Relaxed structures: I4/mmm Y2BiO2(001) on Pm-3n Cr3Si(100)

5 cells of Y2BiO2(001) on 4 of Cr3Si(100), with [120] along [010]; the film is strained by +3.6% and +3.6% in the plane and −2.2% along its normal. The learned potential PET-MAD placed the film on the substrate, for up to three pairs of terminations. DFT then relaxed up to 6 Å on each side of the interface, with the rest of the substrate held and the rest of the film rigid, and the same atoms of each slab alone.

The interface (10 Bi, 72 Cr, 20 O, 24 Si and 20 Y atoms), relaxed in r2SCAN+rVV10:
146
Lattice="8.9318 0 0 0 8.9318 0 0 0 40.32" pbc="T T F"
Cr 0.002 2.225 7.338
Cr 4.468 2.225 7.338
Cr 0.002 6.691 7.338
Cr 4.468 6.691 7.338
Si 2.234 2.236 8.223
Si 6.7 2.236 8.223
Si 2.234 6.702 8.223
Si 6.7 6.702 8.223
Cr 1.016 0.002 8.289
Cr 3.451 0.002 8.288
Cr 5.482 0.002 8.289
Cr 7.917 0.002 8.288
Cr 1.016 4.468 8.289
Cr 3.451 4.468 8.288
Cr 5.482 4.468 8.289
Cr 7.917 4.468 8.288
Cr 0 2.234 9.345
Cr 4.466 2.234 9.345
Cr 0 6.699 9.345
Cr 4.466 6.699 9.345
Si -0.001 0.001 10.534
Si 4.465 0.001 10.534
Cr 2.232 1.121 10.496
Cr 6.698 1.121 10.496
Cr 2.232 3.345 10.496
Cr 6.698 3.345 10.496
Si -0.001 4.466 10.534
Si 4.465 4.466 10.534
Cr 2.232 5.587 10.496
Cr 6.698 5.587 10.496
Cr 2.232 7.811 10.496
Cr 6.698 7.811 10.496
Cr 0.001 2.231 11.667
Cr 4.466 2.231 11.667
Cr 0.001 6.697 11.667
Cr 4.466 6.697 11.667
Cr 1.116 0 12.731
Cr 3.349 0 12.731
Cr 5.582 0 12.731
Cr 7.815 0 12.731
Si 2.233 2.233 12.731
Si 6.699 2.233 12.731
Cr 1.116 4.466 12.731
Cr 3.349 4.466 12.731
Cr 5.582 4.466 12.731
Cr 7.815 4.466 12.731
Si 2.233 6.699 12.731
Si 6.699 6.699 12.731
Cr 0 2.233 13.847
Cr 4.466 2.233 13.847
Cr 0 6.699 13.847
Cr 4.466 6.699 13.847
Si 0 0 14.971
Si 4.466 0 14.969
Cr 2.232 1.118 14.959
Cr 6.7 1.117 14.962
Cr 2.231 3.349 14.956
Cr 6.701 3.349 14.952
Si 0 4.466 14.973
Si 4.466 4.466 14.961
Cr 2.231 5.583 14.952
Cr 6.701 5.583 14.956
Cr 2.232 7.816 14.962
Cr 6.699 7.814 14.959
Cr 4.463 2.233 16.155
Cr 8.93 2.234 16.164
Cr 0.002 6.698 16.164
Cr 4.468 6.699 16.155
Cr 1.095 -0.001 17.191
Cr 3.365 0.001 17.184
Cr 7.837 0.001 17.191
Si 2.23 2.23 17.173
Si 6.699 2.245 17.168
Cr 1.104 4.467 17.192
Cr 3.351 4.464 17.16
Cr 5.58 4.467 17.16
Cr 7.828 4.465 17.192
Si 2.232 6.686 17.167
Si 6.702 6.701 17.172
Cr 5.567 8.931 17.184
Cr 4.47 2.219 18.443
Cr 4.462 6.713 18.441
Cr 0.006 2.228 18.462
Cr 8.925 6.704 18.46
Cr 2.237 1.106 19.315
Cr 6.709 1.073 19.264
Cr 2.248 3.392 19.296
Cr 6.697 3.358 19.332
Si 4.466 4.466 19.336
Cr 6.683 5.539 19.295
Cr 2.235 5.576 19.333
Cr 6.695 7.827 19.314
Cr 2.222 7.855 19.264
Si 0 0 19.522
Si 0 4.466 19.466
Si 4.465 8.931 19.479
Y 0.891 2.669 22.045
Y 8.024 6.259 22.047
Y 6.252 0.902 22.163
Y 4.457 4.464 22.176
Y 2.664 8.026 22.164
O 8.924 4.464 23.047
O 1.765 0.897 23.102
O 8.046 1.787 23.097
O 5.345 2.688 23.134
O 2.65 3.552 23.122
O 6.265 5.376 23.122
O 3.571 6.24 23.135
O 0.87 7.141 23.098
O 7.15 8.032 23.102
O 4.458 8.93 23.114
Y 3.544 1.783 24.185
Y 7.168 3.587 24.157
Y 1.748 5.341 24.158
Y 5.372 7.146 24.185
Y 8.924 8.93 24.174
Bi 6.243 0.891 26.382
Bi 0.884 2.677 26.382
Bi 4.457 4.463 26.382
Bi 8.03 6.25 26.382
Bi 2.671 8.036 26.382
Y 3.557 1.781 28.557
Y 7.13 3.567 28.557
Y 1.771 5.354 28.557
Y 5.344 7.14 28.557
Y 8.916 8.926 28.557
O 1.774 0.886 29.595
O 8.025 1.78 29.596
O 5.346 2.673 29.595
O 2.666 3.566 29.596
O 8.919 4.459 29.595
O 6.239 5.352 29.596
O 3.56 6.245 29.595
O 0.879 7.139 29.596
O 7.133 8.032 29.595
O 4.452 8.925 29.596
Y 6.237 0.885 30.642
Y 0.878 2.672 30.642
Y 4.451 4.458 30.642
Y 8.024 6.244 30.642
Y 2.665 8.031 30.642
Bi 8.92 0.007 33.077
Bi 3.561 1.793 33.077
Bi 7.133 3.58 33.077
Bi 1.774 5.366 33.077
Bi 5.347 7.152 33.077

The strained slab of I4/mmm Y2BiO2(001) alone (10 Bi, 20 O and 20 Y atoms), relaxed in r2SCAN+rVV10:
50
Lattice="8.9318 0 0 0 8.9318 0 0 0 24" pbc="T T F"
Y 6.239 0.887 6.645
Y 0.88 2.673 6.645
Y 4.453 4.459 6.645
Y 8.026 6.246 6.645
Y 2.667 8.032 6.644
O 1.774 0.887 7.489
O 8.026 1.78 7.489
O 5.347 2.673 7.489
O 2.667 3.566 7.489
O 8.919 4.46 7.488
O 6.24 5.353 7.489
O 3.56 6.246 7.489
O 0.88 7.139 7.489
O 7.133 8.032 7.489
O 4.453 8.925 7.489
Y 3.56 1.78 8.68
Y 7.133 3.566 8.679
Y 1.773 5.353 8.679
Y 5.346 7.139 8.68
Y 8.92 8.925 8.68
Bi 6.237 0.888 10.677
Bi 0.878 2.674 10.677
Bi 4.451 4.461 10.677
Bi 8.024 6.247 10.677
Bi 2.664 8.033 10.677
Y 3.551 1.778 12.851
Y 7.124 3.564 12.851
Y 1.765 5.351 12.851
Y 5.338 7.137 12.851
Y 8.91 8.924 12.851
O 1.768 0.883 13.89
O 8.019 1.777 13.891
O 5.34 2.67 13.89
O 2.66 3.563 13.891
O 8.913 4.456 13.89
O 6.232 5.349 13.891
O 3.554 6.243 13.89
O 0.873 7.136 13.891
O 7.127 8.029 13.89
O 4.446 8.922 13.891
Y 6.231 0.882 14.936
Y 0.872 2.669 14.936
Y 4.445 4.455 14.936
Y 8.018 6.241 14.936
Y 2.659 8.028 14.936
Bi 8.914 0.004 17.371
Bi 3.554 1.79 17.371
Bi 7.127 3.577 17.371
Bi 1.768 5.363 17.371
Bi 5.341 7.149 17.371

The interface (10 Bi, 72 Cr, 20 O, 24 Si and 20 Y atoms), relaxed in r2SCAN+rVV10:
146
Lattice="8.9318 0 0 0 8.9318 0 0 0 38.4" pbc="T T F"
Si 4.463 0.002 7.097
Si 8.929 0.002 7.097
Si 4.463 4.467 7.097
Si 8.929 4.467 7.097
Cr 2.231 1.044 7.332
Cr 6.697 1.044 7.332
Cr 2.229 3.417 7.331
Cr 6.695 3.417 7.331
Cr 2.231 5.51 7.332
Cr 6.697 5.51 7.332
Cr 2.229 7.882 7.331
Cr 6.695 7.882 7.331
Cr 0.003 2.234 8.102
Cr 4.468 2.234 8.102
Cr 0.003 6.7 8.102
Cr 4.468 6.7 8.102
Cr 1.092 0.001 9.38
Cr 3.373 0.001 9.379
Cr 5.558 0.001 9.38
Cr 7.839 0.001 9.379
Si 2.234 2.234 9.421
Si 6.7 2.234 9.421
Cr 1.092 4.467 9.38
Cr 3.373 4.467 9.379
Cr 5.558 4.467 9.38
Cr 7.839 4.467 9.379
Si 2.234 6.7 9.421
Si 6.7 6.7 9.421
Cr 0.001 2.234 10.453
Cr 4.466 2.234 10.453
Cr 0.001 6.7 10.453
Cr 4.466 6.7 10.453
Si 0 0.002 11.603
Si 4.466 0.002 11.603
Cr 2.233 1.107 11.603
Cr 6.699 1.107 11.603
Cr 2.233 3.361 11.603
Cr 6.699 3.361 11.603
Si 0 4.468 11.603
Si 4.466 4.468 11.603
Cr 2.233 5.573 11.603
Cr 6.699 5.573 11.603
Cr 2.233 7.827 11.603
Cr 6.699 7.827 11.603
Cr 0 2.233 12.706
Cr 4.466 2.233 12.706
Cr 0 6.699 12.706
Cr 4.466 6.699 12.706
Cr 1.116 0 13.822
Cr 3.349 0 13.822
Cr 5.582 0 13.822
Cr 7.815 0 13.822
Si 2.233 2.233 13.822
Si 6.699 2.233 13.822
Cr 1.116 4.466 13.822
Cr 3.349 4.466 13.822
Cr 5.582 4.466 13.822
Cr 7.815 4.466 13.822
Si 2.233 6.699 13.822
Si 6.699 6.699 13.822
Cr 0 2.238 14.919
Cr 4.465 2.238 14.919
Cr 0.001 6.697 14.921
Cr 4.465 6.696 14.931
Cr 6.698 3.36 16.038
Cr 2.234 5.593 16.044
Si 0.005 0.002 16.056
Cr 2.234 1.122 16.074
Cr 6.699 1.115 16.059
Cr 2.235 3.329 16.058
Si 0.001 4.465 16.074
Si 4.466 4.472 16.081
Cr 6.699 5.596 16.062
Cr 2.235 7.807 16.066
Cr 6.699 7.82 16.07
Si 4.462 8.93 16.053
Cr 0.005 2.226 17.211
Cr 4.449 2.242 17.216
Cr 4.483 6.704 17.238
Cr 8.93 6.697 17.215
Cr 1.201 4.459 18.234
Cr 5.575 0.011 18.258
Cr 7.815 0.029 18.268
Si 6.684 2.283 18.259
Cr 3.273 4.445 18.255
Cr 5.664 4.493 18.284
Cr 7.741 4.468 18.271
Si 2.275 6.684 18.337
Si 6.721 6.732 18.341
Cr 1.097 8.888 18.291
Cr 3.375 8.924 18.285
Si 2.215 2.198 18.378
Cr 4.449 2.174 19.346
Cr 0.101 6.75 19.348
Cr 8.873 2.03 19.352
Cr 4.511 6.855 19.406
Bi 6.498 0.936 20.723
Bi 0.32 4.22 20.805
Bi 4.19 4.5 20.84
Bi 2.27 8.705 20.84
Bi 7.039 6.727 21.126
Y 3.111 2.386 23.107
Y 8.496 0.569 23.155
Y 6.677 4.183 23.201
Y 1.328 5.98 23.168
Y 4.89 7.709 23.182
O 4.012 0.598 24.098
O 1.336 1.499 24.107
O 7.591 2.366 24.103
O 4.89 3.243 24.141
O 2.213 4.162 24.121
O 8.473 5.073 24.189
O 5.76 5.931 24.227
O 3.11 6.843 24.152
O 0.443 7.754 24.159
O 6.688 8.625 24.165
Y 5.794 1.478 25.22
Y 0.439 3.271 25.218
Y 3.981 5.031 25.249
Y 2.235 8.654 25.228
Y 7.576 6.849 25.255
Bi 8.472 0.595 27.324
Bi 3.112 2.381 27.324
Bi 6.685 4.168 27.324
Bi 1.326 5.954 27.324
Bi 4.899 7.741 27.324
Y 5.793 1.484 29.301
Y 0.434 3.271 29.301
Y 4.006 5.057 29.301
Y 7.579 6.843 29.301
Y 2.22 8.63 29.301
O 4.011 0.594 30.511
O 1.328 1.485 30.512
O 7.583 2.38 30.511
O 4.9 3.271 30.512
O 2.224 4.167 30.511
O 8.473 5.058 30.512
O 5.797 5.953 30.511
O 3.114 6.844 30.512
O 0.438 7.739 30.511
O 6.687 8.63 30.512
Y 8.473 0.593 31.371
Y 3.114 2.379 31.371
Y 6.687 4.166 31.371
Y 1.328 5.952 31.371
Y 4.901 7.738 31.371

The strained slab of I4/mmm Y2BiO2(001) alone (10 Bi, 20 O and 20 Y atoms), relaxed in r2SCAN+rVV10:
50
Lattice="8.9318 0 0 0 8.9318 0 0 0 24" pbc="T T F"
Bi 8.431 3.73 6.525
Bi 4.262 5.526 6.644
Bi 7.151 6.504 6.633
Bi 2.637 8.059 6.738
Bi 6.101 1.796 6.817
Y 8.399 0.706 9.084
Y 3.265 2.439 9.06
Y 1.35 6.071 9.097
Y 6.689 4.253 9.242
Y 4.904 7.798 9.184
O 1.365 1.585 9.972
O 2.275 4.234 10.023
O 0.422 7.839 10.089
O 4.034 0.691 10.172
O 7.62 2.444 10.23
O 4.896 3.339 10.23
O 8.518 5.152 10.191
O 3.101 6.925 10.224
O 6.715 8.715 10.175
O 5.791 6.041 10.256
Y 0.521 3.346 11.136
Y 2.196 8.753 11.136
Y 5.819 1.552 11.247
Y 3.983 5.134 11.233
Y 7.619 6.938 11.222
Bi 8.483 0.683 13.369
Bi 3.124 2.47 13.369
Bi 6.697 4.256 13.369
Bi 1.338 6.042 13.369
Bi 4.91 7.829 13.369
Y 5.804 1.572 15.346
Y 0.445 3.358 15.346
Y 4.018 5.145 15.346
Y 7.591 6.931 15.346
Y 2.232 8.718 15.346
O 4.022 0.682 16.556
O 1.339 1.573 16.557
O 7.595 2.468 16.556
O 4.912 3.359 16.557
O 2.236 4.255 16.556
O 8.485 5.146 16.557
O 5.809 6.041 16.556
O 3.126 6.932 16.557
O 0.45 7.827 16.556
O 6.698 8.718 16.557
Y 8.485 0.681 17.416
Y 3.126 2.467 17.416
Y 6.699 4.254 17.416
Y 1.34 6.04 17.416
Y 4.912 7.826 17.416

The interface (10 Bi, 72 Cr, 20 O, 24 Si and 20 Y atoms), relaxed in r2SCAN+rVV10:
146
Lattice="8.9318 0 0 0 8.9318 0 0 0 38.4" pbc="T T F"
Si 4.463 0.002 6.633
Si 8.929 0.002 6.633
Si 4.463 4.467 6.633
Si 8.929 4.467 6.633
Cr 2.231 1.044 6.868
Cr 6.697 1.044 6.868
Cr 2.229 3.417 6.867
Cr 6.695 3.417 6.867
Cr 2.231 5.51 6.868
Cr 6.697 5.51 6.868
Cr 2.229 7.882 6.867
Cr 6.695 7.882 6.867
Cr 0.003 2.234 7.638
Cr 4.468 2.234 7.638
Cr 0.003 6.7 7.638
Cr 4.468 6.7 7.638
Cr 1.092 0.001 8.915
Cr 3.373 0.001 8.915
Cr 5.558 0.001 8.915
Cr 7.839 0.001 8.915
Cr 1.092 4.467 8.915
Cr 3.373 4.467 8.915
Cr 5.558 4.467 8.915
Cr 7.839 4.467 8.915
Si 2.234 2.234 8.957
Si 6.7 2.234 8.957
Si 2.234 6.7 8.957
Si 6.7 6.7 8.957
Cr 0.001 2.234 9.989
Cr 4.466 2.234 9.989
Cr 0.001 6.7 9.989
Cr 4.466 6.7 9.989
Si 0 0.002 11.138
Si 4.466 0.002 11.138
Cr 2.233 1.107 11.139
Cr 6.699 1.107 11.139
Cr 2.233 3.361 11.138
Cr 6.699 3.361 11.138
Si 0 4.468 11.138
Si 4.466 4.468 11.138
Cr 2.233 5.573 11.139
Cr 6.699 5.573 11.139
Cr 2.233 7.827 11.138
Cr 6.699 7.827 11.138
Cr 0 2.233 12.242
Cr 4.466 2.233 12.242
Cr 0 6.699 12.242
Cr 4.466 6.699 12.242
Cr 1.116 0 13.358
Cr 3.349 0 13.358
Cr 5.582 0 13.358
Cr 7.815 0 13.358
Si 2.233 2.233 13.358
Si 6.699 2.233 13.358
Cr 1.116 4.466 13.358
Cr 3.349 4.466 13.358
Cr 5.582 4.466 13.358
Cr 7.815 4.466 13.358
Si 2.233 6.699 13.358
Si 6.699 6.699 13.358
Cr 0.005 2.237 14.432
Cr 4.464 2.221 14.431
Cr 4.463 6.703 14.428
Cr 8.93 6.703 14.423
Si 0.006 0.023 15.592
Cr 2.245 1.119 15.614
Cr 6.692 1.124 15.622
Cr 2.228 3.35 15.61
Cr 6.713 3.334 15.613
Si 4.46 4.447 15.583
Si 0.005 4.48 15.602
Cr 2.234 5.589 15.622
Cr 6.692 5.585 15.591
Cr 2.227 7.812 15.63
Cr 6.699 7.813 15.598
Si 4.465 8.915 15.617
Cr 4.493 2.201 16.704
Cr 0.005 2.26 16.716
Cr 4.436 6.673 16.694
Cr 8.93 6.729 16.682
Cr 7.811 0.003 17.787
Cr 1.116 0.052 17.838
Cr 3.368 4.443 17.836
Cr 5.587 4.419 17.758
Cr 7.819 4.507 17.805
Si 2.288 2.237 17.929
Cr 1.094 4.483 17.873
Si 6.622 6.679 17.941
Cr 3.353 8.91 17.864
Cr 5.592 8.913 17.865
Si 2.164 6.716 18.032
Si 6.762 2.232 18.067
Cr 8.819 6.817 18.637
Cr 4.527 2.196 18.685
Cr 0.082 2.361 18.698
Cr 4.399 6.476 18.661
Y 6.271 4.255 20.844
Y 7.959 0.608 20.939
Y 2.605 2.464 20.932
Y 0.95 5.952 21.046
Y 4.422 7.928 21.062
O 0.815 1.542 21.894
O 7.105 2.455 21.887
O 4.468 3.358 21.858
O 8.03 5.106 21.944
O 5.369 6.036 21.867
O 8.894 7.779 21.921
O 3.506 0.724 22
O 1.795 4.204 22.015
O 2.679 6.933 21.999
O 6.217 8.726 21.999
Y 5.336 1.638 23.022
Y 8.87 3.307 23.015
Y 3.629 5.119 23.006
Y 7.128 6.883 23.015
Y 1.712 8.719 23.034
Bi 8.017 0.667 25.198
Bi 2.658 2.453 25.198
Bi 6.23 4.239 25.198
Bi 0.871 6.026 25.198
Bi 4.444 7.812 25.198
Y 5.331 1.557 27.372
Y 8.904 3.343 27.372
Y 3.544 5.13 27.372
Y 7.117 6.916 27.372
Y 1.758 8.702 27.372
O 3.547 0.662 28.411
O 0.866 1.556 28.412
O 7.12 2.449 28.411
O 4.439 3.342 28.412
O 1.761 4.235 28.411
O 8.012 5.128 28.412
O 5.333 6.021 28.411
O 2.653 6.915 28.412
O 8.906 7.808 28.411
O 6.226 8.701 28.412
Y 8.011 0.661 29.457
Y 2.652 2.448 29.457
Y 6.224 4.234 29.457
Y 0.865 6.02 29.457
Y 4.438 7.807 29.457
Bi 5.334 1.569 31.892
Bi 8.907 3.356 31.892
Bi 3.548 5.142 31.892
Bi 7.12 6.928 31.892
Bi 1.761 8.715 31.892
